Relaxed crystal structures

Na2AgAlP2 (Ibam), relaxed in HSE06:
{"group": "Ibam", "cell": {"a": 5.793, "b": 13.709, "c": 5.956}, "sites": [["Na", "8j", 0.2173, 0.1784, 0], ["Ag", "4a", 0, 0, 0.25], ["Al", "4b", 0.5, 0, 0.25], ["P", "8j", 0.207, 0.3923, 0]]}

NaMgAlP2 (P3m1), relaxed in HSE06:
{"group": "P3m1", "cell": {"a": 4.104, "c": 7.108}, "sites": [["Na", "1a", 0, 0, 0], ["Al", "1b", "1/3", "2/3", 0.602], ["Mg", "1c", "2/3", "1/3", 0.3413], ["P", "1b", "1/3", "2/3", 0.2635], ["P", "1c", "2/3", "1/3", 0.7147]]}

Na2LiAl3P4 (P-4m2), relaxed in HSE06:
{"group": "P-4m2", "cell": {"a": 3.926, "c": 12.526}, "sites": [["Na", "2g", 0, 0.5, 0.425], ["Li", "1b", 0.5, 0.5, 0], ["Al", "1a", 0, 0, 0], ["Al", "2f", 0.5, 0.5, 0.2358], ["P", "2g", 0, 0.5, 0.1122], ["P", "2g", 0, 0.5, 0.6631]]}

NaBeAlP2 (P3m1), relaxed in HSE06:
{"group": "P3m1", "cell": {"a": 3.775, "c": 7.273}, "sites": [["Na", "1a", 0, 0, 0], ["Al", "1b", "1/3", "2/3", 0.6005], ["Be", "1c", "2/3", "1/3", 0.3345], ["P", "1b", "1/3", "2/3", 0.2773], ["P", "1c", "2/3", "1/3", 0.7162]]}

NaBeAlP2 (P2/m), relaxed in HSE06:
{"group": "P2/m", "cell": {"a": 6.566, "b": 3.799, "c": 7.126, "beta": 90.34}, "sites": [["Na", "1a", 0, 0, 0], ["Na", "1e", 0.5, 0.5, 0], ["Al", "2m", 0.6709, 0, 0.3767], ["Be", "2n", 0.1686, 0.5, 0.3806], ["P", "2m", 0.3228, 0, 0.2871], ["P", "2n", 0.8508, 0.5, 0.2846]]}

NaBeAlP2 (P21/m), relaxed in HSE06:
{"group": "P2_1/m", "cell": {"a": 6.594, "b": 3.79, "c": 7.106, "beta": 89.01}, "sites": [["Na", "2e", 0.2678, 0.25, -0.0067], ["Al", "2e", 0.9042, 0.25, 0.3723], ["Be", "2e", 0.4289, 0.75, 0.3883], ["P", "2e", 0.0988, 0.75, 0.2837], ["P", "2e", 0.5665, 0.25, 0.2896]]}
